Relaxed structures: amorphous Ge23Sb18Te48Se11

A learned potential made each cell by melting and quenching, and DFT then relaxed it at 0 K.

A cell of the glass, with its volume free (23 Ge, 18 Sb, 11 Se and 48 Te atoms), relaxed in r2SCAN+rVV10:
100
Lattice="14.8419 0 0 0 14.8419 0 0 0 14.8419" pbc="T T T"
Sb 5.2 11.94 0.053
Ge 0.515 12.708 0.181
Te 7.365 10.118 0.308
Ge 11.793 14.464 0.342
Te 11.891 4.706 0.374
Se 12.168 8.914 0.495
Te 8.255 4.847 0.618
Ge 2.198 5.052 0.839
Se 0.914 2.981 0.909
Te 4.555 2.688 1.243
Ge 8.704 12.949 1.241
Se 13.768 13.892 1.584
Te 0.355 7.043 1.652
Te 1.753 11.209 1.898
Sb 10.056 8.593 2.033
Te 10.031 0.449 2.054
Ge 6.461 0.948 2.267
Ge 13.094 5.661 2.465
Ge 4.519 5.229 2.656
Ge 5.219 12.06 2.761
Te 3.832 8.22 2.912
Se 10.74 10.964 2.918
Te 4.103 14.486 3.056
Ge 0.886 2.898 3.28
Se 7.36 13.058 3.473
Se 13.413 3.562 3.595
Ge 0.761 12.842 3.885
Te 11.439 6.977 4.04
Ge 1.54 7.386 4.136
Te 7.635 8.895 4.383
Ge 12.69 10.087 4.429
Te 2.513 4.74 4.453
Ge 1.048 0.646 4.593
Te 6.668 5.409 4.622
Sb 11.949 0.214 4.813
Sb 4.948 10.064 4.778
Te 10.527 3.115 5.046
Sb 8.918 11.294 5.101
Se 13.283 12.517 5.197
Te 6.35 2.005 5.355
Te 2.38 11.746 5.708
Sb 5.05 14.312 5.904
Se 14.033 1.061 6.247
Ge 8.712 1.879 6.46
Te 2.795 1.1 6.637
Te 14.232 4.877 6.602
Te 11.05 9.661 6.637
Ge 5.812 6.179 6.91
Te 3.968 8.026 7.032
Te 14.713 8.779 6.952
Te 9.97 14.442 6.952
Ge 11.931 3.726 7.317
Te 6.757 11.386 7.314
Sb 12.043 11.999 7.834
Sb 1.206 13.48 7.832
Te 7.721 7.388 8.279
Ge 0.922 3.146 8.364
Te 11.085 6.024 8.42
Se 8.543 3.186 8.461
Te 4.846 4.199 8.54
Te 14.554 10.921 8.748
Sb 13.837 6.712 8.775
Te 5.961 0.419 8.872
Sb 12.411 1.461 8.911
Te 2.395 5.335 9.122
Sb 5.692 9.21 9.114
Te 3.21 12.22 9.383
Sb 7.89 13.074 9.365
Ge 10.005 2.143 10.099
Te 10.498 11.368 10.225
Te 13.901 3.353 10.39
Sb 10.199 8.413 10.391
Te 14.218 13.931 10.37
Te 2.709 1.658 10.507
Ge 6.804 5.046 10.465
Te 1.808 8.658 10.627
Sb 4.342 14.27 10.963
Te 12.857 8.989 11.121
Se 8.814 0.457 11.374
Te 6.529 11.581 11.422
Te 10.036 4.249 11.673
Te 5.601 7.198 11.706
Ge 11.153 14.11 11.705
Sb 0.523 0.964 12.192
Te 6.086 2.985 12.374
Te 13.611 6.674 12.416
Ge 3.058 7.234 12.446
Sb 2.056 10.806 12.507
Ge 8.682 10.616 12.863
Te 2.174 4.835 13.001
Te 9.253 7.462 12.969
Te 12.121 1.353 13.316
Se 14.432 11.278 13.346
Sb 8.731 2.63 13.603
Te 10.789 12.422 13.839
Te 2.314 14.256 13.93
Ge 11.661 7.022 14.034
Sb 5.604 4.833 14.511
Te 2.921 8.872 14.473
Te 6.752 14.315 14.653

A cell of the glass, with its volume free (23 Ge, 18 Sb, 11 Se and 48 Te atoms), relaxed in r2SCAN+rVV10:
100
Lattice="14.953 0 0 0 14.953 0 0 0 14.953" pbc="T T T"
Te 4.235 6.91 0.11
Ge 7.567 3.051 0.2
Te 14.934 8.022 0.25
Te 1.266 4.451 0.328
Se 8.84 12.604 0.286
Te 2.46 13.634 0.571
Te 9.412 1.611 1.328
Ge 12.048 7.017 1.285
Te 6.021 14.856 1.273
Te 5.321 10.622 1.447
Sb 6.741 6.897 1.474
Ge 14.165 10.095 1.666
Sb 14.856 14.063 1.733
Ge 14.388 2.991 1.798
Ge 2.754 5.905 2.033
Sb 11.301 3.527 2.097
Ge 6.507 4.262 2.077
Ge 3.56 0.289 2.526
Se 9.13 9.427 2.537
Ge 9.296 11.731 2.469
Te 9.925 5.921 2.625
Ge 5.83 12.803 2.794
Te 1.291 11.083 2.937
Te 4.103 3.754 3.052
Se 11.366 12.705 3.178
Te 14.232 5.491 3.509
Te 12.592 8.841 3.489
Te 0.748 1.211 3.564
Ge 1.44 7.152 3.938
Te 5.375 7.554 3.995
Se 7.835 12.678 4.127
Te 7.747 3.666 4.301
Te 3.884 13.159 4.394
Ge 11.892 11.032 4.815
Sb 7.626 9.61 4.923
Ge 0.406 9.581 5.041
Sb 5.407 5.003 5.365
Te 11.889 0.496 5.456
Ge 14.555 14.832 5.744
Sb 6.97 1.062 5.884
Te 8.599 7.101 5.987
Te 4.173 1.705 6.069
Te 2.341 5.663 6.104
Sb 14.32 4.907 6.325
Te 13.859 11.684 6.312
Te 2.72 9.704 6.469
Te 9.803 10.936 6.527
Te 11.577 4.491 7.4
Te 0.392 2.01 7.479
Te 14.001 7.541 7.493
Te 6.123 10.541 7.525
Se 7.717 2.769 7.657
Ge 1.701 7.706 7.787
Sb 10.221 8.38 7.84
Sb 12.481 1.712 7.855
Te 6.658 13.89 7.983
Ge 4.335 0.003 8.094
Te 2.321 13.279 8.113
Sb 6.137 7.81 8.265
Sb 5.299 3.645 8.719
Te 13.285 13.819 9.412
Te 0.73 10.418 9.471
Ge 13.131 5.143 9.607
Se 8.318 8.313 9.714
Te 9.927 1.406 9.846
Sb 0.95 0.004 9.951
Ge 2.482 7.031 10.103
Te 4.268 1.406 10.307
Te 2.768 4.491 10.29
Se 7.125 4.675 10.31
Te 9.581 12.178 10.5
Sb 7.046 10.873 10.646
Te 4.69 8.302 10.79
Sb 3.076 11.31 10.925
Ge 12.11 0.603 11.032
Te 10.852 5.751 11.016
Te 12.055 9.381 11.036
Te 13.561 2.778 11.357
Se 0.705 7.182 11.714
Sb 14.224 11.337 11.797
Sb 8.719 14.563 11.772
Se 1.465 13.159 12.025
Ge 11.044 3.461 12.514
Sb 5.76 4.663 12.473
Ge 12.531 7.186 12.672
Te 5.766 12.814 12.661
Ge 0.67 9.277 12.954
Te 7.719 9.294 13.074
Te 6.275 1.866 13.216
Se 2.895 10.045 13.246
Sb 10.657 10.522 13.289
Te 11.177 14.645 13.273
Ge 2.016 0.665 13.614
Te 8.272 5.252 13.916
Se 10.746 7.99 14.301
Ge 6.887 11.34 14.467
Te 14.386 1.018 14.566
Te 3.451 2.811 14.688
Te 12.49 4.581 14.661
Te 13.047 11.721 14.875

A cell of the glass, with its volume free (23 Ge, 18 Sb, 11 Se and 48 Te atoms), relaxed in r2SCAN+rVV10:
100
Lattice="14.8617 0 0 0 14.8617 0 0 0 14.8617" pbc="T T T"
Te 8.011 0.996 0.043
Sb 12.555 0.975 0.012
Te 0.104 3.721 0.126
Sb 2.933 4.023 0.051
Ge 9.931 4.742 0.382
Ge 13.363 7.74 0.448
Te 6.684 8.238 0.433
Te 11.174 9.284 0.461
Ge 2.288 8.129 0.572
Ge 3.597 12.251 0.773
Sb 7.647 3.578 1.194
Sb 12.478 11.77 1.187
Ge 10.292 0.507 1.35
Te 6.233 12.472 1.402
Ge 1.398 0.485 1.526
Te 3.455 6.063 1.901
Se 11.025 5.907 2.172
Te 3.211 2.368 2.441
Te 3.132 9.952 2.374
Te 10.145 12.931 2.366
Se 14.487 7.119 2.49
Te 13.794 0.97 2.591
Sb 6.052 9.74 2.732
Sb 13.996 4.485 2.794
Te 10.347 2.408 3.17
Sb 8.637 6.546 3.268
Te 2.241 13.534 3.331
Te 9.194 9.344 3.537
Se 7.07 0.836 3.683
Sb 1.896 4.353 4.097
Te 14.182 10.153 4.135
Sb 5.823 13.473 4.14
Se 6.022 7.448 4.59
Sb 9.348 0.473 5.004
Ge 12.019 7.079 5.11
Se 8.032 12.353 5.124
Sb 13.496 12.705 5.142
Te 2.321 7.642 5.299
Se 12.548 4.649 5.408
Te 0.723 2.062 5.577
Ge 2.205 14.772 5.63
Ge 7.831 8.56 5.732
Te 4.503 10.676 5.791
Te 9.43 6.416 6.117
Te 4.632 4.21 6.473
Te 12.334 0.983 6.589
Sb 0.427 9.309 6.604
Ge 6.964 10.809 6.596
Te 4.491 0.353 6.748
Ge 14.615 5.214 6.753
Se 11.889 11.834 6.946
Te 8.36 2.161 7.021
Te 0.778 13.059 7.103
Ge 3.831 6.591 7.255
Te 13.294 7.484 7.573
Sb 4.076 12.453 8.013
Ge 10.594 1.804 8.295
Te 6.081 7.53 8.313
Ge 12.662 13.704 8.407
Ge 3.097 3.506 8.524
Sb 0.871 1.902 8.674
Se 14.155 3.959 8.906
Te 6.819 12.009 8.922
Te 2.189 5.927 9.156
Te 2.809 9.911 9.29
Te 11.222 4.071 9.526
Te 9.623 8.128 9.697
Te 8.432 4.471 9.84
Te 10.415 14.648 10.004
Te 2.379 13.813 10.334
Te 6.356 1.173 10.43
Sb 5.369 9.314 10.412
Se 13.772 11.629 10.611
Te 4.515 3.237 10.75
Sb 10.136 10.589 10.861
Te 13.018 0.978 11.1
Se 13.366 7.994 11.342
Ge 8.107 6.651 11.514
Ge 1.767 11.272 11.495
Te 0.811 2.312 11.717
Ge 0.792 8.684 11.933
Ge 5.338 13.819 11.858
Te 4.561 7.076 11.969
Sb 8.425 2.547 12.079
Ge 13.576 13.461 12.115
Ge 12.522 10.143 12.394
Ge 2.109 0.199 12.575
Te 7.928 13.405 12.614
Te 1.405 6.271 12.886
Te 8.254 10.66 12.949
Te 4.206 11.046 13.155
Sb 13.499 5.838 13.303
Te 6.639 4.266 13.45
Te 10.02 6.658 13.453
Te 11.491 12.89 13.618
Te 4.3 0.442 13.934
Te 0.528 13.528 14.012
Se 11.406 3.269 14.054
Ge 4.365 8.561 14.095
Te 0.014 9.752 14.387

A cell of the glass, with its volume free (23 Ge, 18 Sb, 11 Se and 48 Te atoms), relaxed in r2SCAN+rVV10:
100
Lattice="14.9225 0 0 0 14.9225 0 0 0 14.9225" pbc="T T T"
Se 1.592 14.401 0.09
Te 14.386 12.93 0.194
Te 4.383 0.946 0.535
Ge 7.455 7.858 0.469
Se 7.897 14.003 0.458
Te 1.053 3.347 0.553
Sb 10.224 11.342 0.588
Te 12.549 9.717 0.669
Sb 5.428 13.198 0.653
Te 9.816 6.387 1.066
Te 7.059 4.036 1.19
Sb 12.007 0.159 1.345
Te 1.929 9.885 1.411
Te 4.222 6.325 1.907
Te 14.662 7.009 2.014
Ge 1.728 1.132 2.106
Ge 6.162 1.835 2.24
Ge 14.663 4.438 2.485
Ge 7.875 0.123 2.625
Se 12.309 3.924 2.628
Te 9.95 1.636 2.889
Te 11.252 12.825 2.861
Te 14.067 0.695 3.25
Ge 10.512 7.328 3.492
Sb 2.979 8.254 3.525
Sb 14.525 12.828 3.451
Te 2.493 13.22 3.54
Ge 3.388 4.255 3.673
Ge 6.993 7.76 3.806
Te 5.305 9.857 3.804
Ge 13.011 7.59 3.941
Te 9.164 9.49 3.923
Se 5.158 2.477 4.278
Te 6.737 13.375 4.263
Se 13.492 9.785 4.629
Te 0.76 4.24 4.833
Te 9.568 5.291 4.945
Ge 11.883 4.113 5.007
Se 3.872 5.563 5.746
Sb 2.46 11.262 5.72
Sb 4.382 14.715 5.675
Te 13.54 5.97 6.011
Se 13.725 13.162 6.012
Sb 7.391 2.809 6.418
Te 9.36 14.839 6.42
Te 12.533 2.124 6.476
Te 7.374 7.268 6.596
Se 1.611 0.259 6.898
Ge 5.891 5.076 6.944
Ge 11.321 12.148 6.862
Ge 12.679 9.927 6.967
Sb 5.895 9.71 7.209
Se 4.297 12.458 7.15
Te 11.258 7.719 7.426
Te 3.286 8.685 7.412
Sb 0.815 12.776 7.587
Te 5.591 1.237 7.967
Te 2.054 3.501 8.1
Sb 7.53 13.521 8.123
Te 9.041 10.901 8.232
Te 14.798 9.057 8.345
Sb 10.522 1.42 8.526
Se 8.896 3.504 8.465
Sb 0.661 1.234 9.205
Te 12.138 13.255 9.197
Te 5.409 5.431 9.479
Te 13.597 4.586 9.594
Ge 12.834 7.649 9.667
Sb 1.401 5.671 9.821
Te 6.084 9.781 10.05
Ge 4.075 3.093 10.313
Sb 3.589 8.492 10.297
Ge 10.299 11.769 10.335
Te 8.378 14.852 10.486
Sb 1.635 10.628 10.747
Te 2.599 0.123 10.919
Se 10.222 6.412 10.962
Te 12.046 9.993 11.212
Ge 11.989 4.889 11.658
Te 10.721 2.575 11.795
Sb 8.083 4.086 11.865
Te 2.382 4.467 12.143
Ge 8.764 12.692 12.065
Te 5.963 2.289 12.369
Ge 10.482 8.298 12.445
Ge 13.689 13.345 12.43
Te 0.371 8.767 12.456
Te 13.826 1.104 12.562
Te 5.409 12.784 12.759
Ge 1.5 1.373 13.132
Te 2.999 11.445 13.228
Te 6.371 6.388 13.28
Te 4.531 8.936 13.405
Te 8.412 9.531 13.365
Te 10.984 13.413 13.489
Te 13.263 5.636 13.833
Ge 5.005 4.135 14.21
Te 9.248 3.152 14.308
Ge 11.63 7.556 14.462
Sb 2.202 7.705 14.489

A cell of the glass, with its volume free (23 Ge, 18 Sb, 11 Se and 48 Te atoms), relaxed in r2SCAN+rVV10:
100
Lattice="14.8954 0 0 0 14.8954 0 0 0 14.8954" pbc="T T T"
Ge 11.371 4.418 0.439
Te 14.237 4.518 0.537
Te 7.844 4.748 0.524
Te 1.093 0.466 0.778
Ge 7.377 2.192 0.868
Te 3.508 4.246 0.917
Se 1.205 11.381 1.316
Te 8.618 9.455 1.352
Te 6.76 12.947 1.449
Ge 10.794 11.862 1.827
Se 9.258 1.313 2.092
Te 12.575 13.99 2.209
Se 4.68 10.066 2.288
Te 5.404 1.731 2.46
Ge 1.446 13.43 2.542
Ge 4.722 7.646 2.676
Te 12.37 9.922 2.819
Te 1.94 7.435 2.941
Te 11.378 6.592 3.159
Sb 8.678 7.412 3.347
Sb 14.425 4.575 3.392
Sb 7.528 11.018 3.464
Sb 7.519 0.018 3.594
Te 12.281 2.665 3.73
Sb 0.996 9.919 3.931
Te 3.658 13.42 3.875
Te 1.412 2.485 3.955
Se 9.576 12.635 3.968
Te 14.349 13.343 4.244
Ge 3.554 10.772 4.282
Ge 10.55 4.492 4.467
Te 7.92 4.209 4.626
Ge 11.399 9.747 5.174
Te 5.46 7.801 5.548
Se 9.136 8.925 5.471
Sb 3.307 5.953 5.976
Se 9.228 0.94 6.208
Te 4.928 3.653 6.157
Ge 0.499 2.638 6.398
Te 6.255 12.975 6.401
Te 13.006 1.303 6.538
Se 12.91 8.385 6.465
Ge 4.371 10.08 6.635
Te 11.575 11.963 6.589
Te 14.78 5.132 6.751
Te 1.782 9.16 6.83
Sb 3.994 0.03 7.098
Te 10.93 4.944 7.062
Sb 8.462 3.51 7.314
Ge 0.914 11.751 7.328
Ge 7.782 14.713 7.662
Ge 12.461 10.033 8.15
Sb 8.715 11.008 8.095
Te 7.384 6.225 8.275
Te 1.893 2.021 8.532
Ge 12.595 3.259 8.512
Se 3.341 6.235 8.622
Te 13.476 14.229 8.608
Ge 5.234 4.472 8.847
Te 2.838 12.97 8.889
Te 5.875 1.169 8.955
Ge 1.256 4.747 9.207
Te 10.411 9.234 9.566
Te 6.582 9.875 9.562
Te 14.518 10.899 9.628
Se 10.732 2.044 9.75
Te 8.845 13.404 9.716
Sb 5.779 12.563 9.792
Te 12.946 6.612 10.031
Sb 1.106 8.379 10.317
Ge 8.499 5.702 10.64
Se 3.367 9.503 10.615
Sb 14.483 0.147 11.115
Ge 10.919 5.581 11.301
Te 7.682 3.374 11.43
Te 14.132 2.934 11.513
Ge 11.49 3.206 11.676
Ge 5.614 5.178 11.679
Sb 11.584 11.751 11.981
Te 2.413 5.211 12.103
Te 3.565 1.313 12.184
Te 7.293 7.328 12.263
Te 1.446 12.463 12.432
Te 5.313 12.128 12.607
Ge 13.857 6.223 12.664
Te 12.21 14.423 12.812
Ge 3.217 10.342 12.927
Te 8.882 11.676 12.852
Te 0.23 8.643 13.005
Te 7.195 0.619 13.649
Sb 1.804 2.964 13.73
Te 11.271 6.672 13.668
Se 10.845 2.534 13.824
Sb 3.278 14.043 13.966
Ge 5.522 5.233 14.217
Te 12.48 10.538 14.377
Te 4.769 7.782 14.48
Sb 2.13 6.678 14.695
Sb 14.229 12.81 14.73
Sb 9.1 13.719 14.846

A cell of the glass, with its volume free (23 Ge, 18 Sb, 11 Se and 48 Te atoms), relaxed in r2SCAN+rVV10:
100
Lattice="14.7837 0 0 0 14.7837 0 0 0 14.7837" pbc="T T T"
Se 13.241 4.16 0.142
Ge 2.749 3.315 0.218
Te 12.336 14.765 0.397
Ge 5.153 10.311 0.495
Te 8.849 8.384 0.815
Sb 11.259 2.532 0.913
Te 13.419 10.664 0.875
Se 6.224 4.313 0.976
Te 2.728 6.157 1.315
Ge 12.469 6.15 1.504
Ge 5.461 6.591 1.643
Ge 2.221 8.753 1.58
Se 9.004 12.237 1.6
Te 0.842 2.16 1.747
Ge 7.504 10.408 1.7
Te 8.253 1.158 1.783
Se 10.155 5.142 2.018
Te 1.885 12.791 2.266
Sb 3.042 0.646 2.623
Se 4.25 9.506 2.743
Te 5.747 13.525 2.939
Te 0.055 9.189 3.025
Sb 7.433 3.553 3.155
Sb 9.14 7.14 3.368
Se 13.622 5.134 3.575
Te 11.524 8.603 3.804
Ge 14.204 12.499 3.823
Ge 8.199 12.788 3.876
Sb 3.845 11.847 4.152
Sb 10.808 14.318 4.205
Se 13.497 0.15 4.326
Te 7.263 10.24 4.39
Te 5.244 2.3 4.644
Te 1.871 4.943 4.617
Sb 11.523 3.033 4.818
Te 6.002 6.371 4.778
Ge 12.519 6.581 5.108
Ge 1.283 7.671 5.154
Te 11.451 11.774 5.229
Te 1.924 0.961 5.624
Ge 4.307 4.546 5.615
Se 9.859 1.28 5.914
Te 10.348 5.376 5.993
Te 0.935 12.181 6.155
Ge 0.965 3.262 6.527
Te 3.285 8.755 6.529
Sb 9.447 9.823 6.584
Ge 14.37 14.719 6.767
Te 14.191 7.268 7.005
Te 13.243 2.895 7.101
Ge 6.721 5.91 7.289
Se 4.816 13.453 7.343
Te 7.824 3.582 7.504
Sb 13.543 10.842 7.64
Se 8.376 11.984 7.655
Sb 3.846 1.064 8.135
Te 4.449 4.959 8.342
Te 7.439 8.194 8.257
Ge 2.97 12.188 8.361
Se 12.572 13.093 8.581
Sb 2.566 7.241 8.759
Te 11.296 9.056 8.868
Te 1.657 3.446 8.984
Te 1.675 14.388 9.387
Te 10.833 5.048 9.583
Sb 6.448 11.739 9.68
Te 9.576 0.041 9.884
Te 0.541 10.323 9.915
Sb 10.316 11.85 9.954
Ge 8.617 3.423 10.163
Te 4.3 8.494 10.545
Te 5.654 1.447 10.574
Sb 9.264 7.415 10.588
Ge 7.212 14.137 10.78
Ge 13.958 13.18 10.878
Te 14.531 6.431 11.015
Te 13.084 1.085 11.156
Sb 13.239 8.966 11.291
Te 7.237 5.427 11.516
Te 8.172 10.447 11.587
Te 4.041 4.466 12.037
Sb 12.356 4.781 12.037
Te 4.217 12.343 12.015
Sb 2.9 0.167 12.13
Te 11.907 11.997 12.416
Ge 10.981 14.747 12.436
Te 1.514 3.227 12.65
Sb 3.231 7.15 12.827
Te 9.827 2.846 13.213
Te 10.969 6.989 13.204
Te 7.835 13.822 13.377
Te 0.802 13.593 13.494
Ge 14.321 1.159 13.739
Ge 8.747 5.337 14.012
Te 5.785 7.889 13.974
Te 14.523 8.787 13.978
Ge 7.238 1.693 14.059
Te 2.394 10.122 14.113
Ge 5.376 13.043 14.386
Te 4.376 0.911 14.756
